Relaxed structures: Pm-3m SrTiO3(100) on Fm-3m BaO(100)

1 cell of SrTiO3(100) on 1 of BaO(100), with [001] along [011]; the film is strained by +0.0% and +0.0% in the plane and +0.2% along its normal. The learned potential PET-MAD placed the film on the substrate, for up to three pairs of terminations. DFT then relaxed up to 6 Å on each side of the interface, with the rest of the substrate held and the rest of the film rigid, and the same atoms of each slab alone.

The interface (7 Ba, 22 O, 5 Sr and 5 Ti atoms), relaxed in r2SCAN+rVV10:
39
Lattice="3.9007 0 0 0 3.9007 0 0 0 50.4" pbc="T T F"
Ba 3.9 3.9 7.165
O 1.946 1.942 7.303
O 3.893 0.004 9.837
Ba 1.953 1.954 9.895
Ba 0 0 12.675
O 1.95 1.95 12.675
O 0 0 15.433
Ba 1.95 1.95 15.433
Ba 0 0 18.192
O 1.95 1.95 18.192
O 3.9 0.002 20.924
Ba 1.95 1.955 20.941
Ba 0 0.008 23.736
O 1.951 1.958 23.691
O 1.951 0.007 25.706
O 0.001 1.958 25.706
Ti 1.95 1.961 25.67
O 1.951 1.959 27.638
Sr 3.899 0.009 27.66
O 1.951 0.01 29.586
O 0 1.96 29.586
Ti 1.951 1.958 29.583
Sr 0.001 0.009 31.534
O 1.951 1.96 31.534
O 1.951 0.009 33.489
O 0.001 1.96 33.489
Ti 1.951 1.96 33.489
Sr 0.001 0.009 35.445
O 1.951 1.96 35.445
O 1.951 0.009 37.4
O 0.001 1.96 37.4
Ti 1.951 1.96 37.4
Sr 0.003 0.011 39.292
O 1.95 1.958 39.335
O 1.95 0.007 41.302
Ti 1.952 1.961 41.346
O 3.9 1.957 41.3
Sr 0.005 0.011 43.039
O 1.948 1.956 43.247

The strained slab of Pm-3m SrTiO3(100) alone (15 O, 5 Sr and 5 Ti atoms), relaxed in r2SCAN+rVV10:
25
Lattice="3.9007 0 0 0 3.9007 0 0 0 30.72" pbc="T T F"
O 0.038 1.932 6.599
O 1.982 3.875 6.599
Ti 1.903 2.016 6.676
Sr 3.891 0.033 8.409
O 1.956 1.953 8.517
O 1.934 0.011 10.476
Ti 1.977 1.976 10.487
O 3.886 1.961 10.476
Sr 0.001 0.015 12.415
O 1.951 1.965 12.415
O 1.951 0.015 14.371
O 0.001 1.965 14.371
Ti 1.951 1.965 14.371
Sr 0.001 0.015 16.326
O 1.951 1.965 16.326
O 1.951 0.015 18.282
O 0.001 1.965 18.282
Ti 1.951 1.965 18.282
Sr 0.003 0.016 20.173
O 1.95 1.963 20.216
O 1.95 0.013 22.184
Ti 1.952 1.966 22.228
O 3.9 1.963 22.182
Sr 0.005 0.017 23.92
O 1.948 1.962 24.129
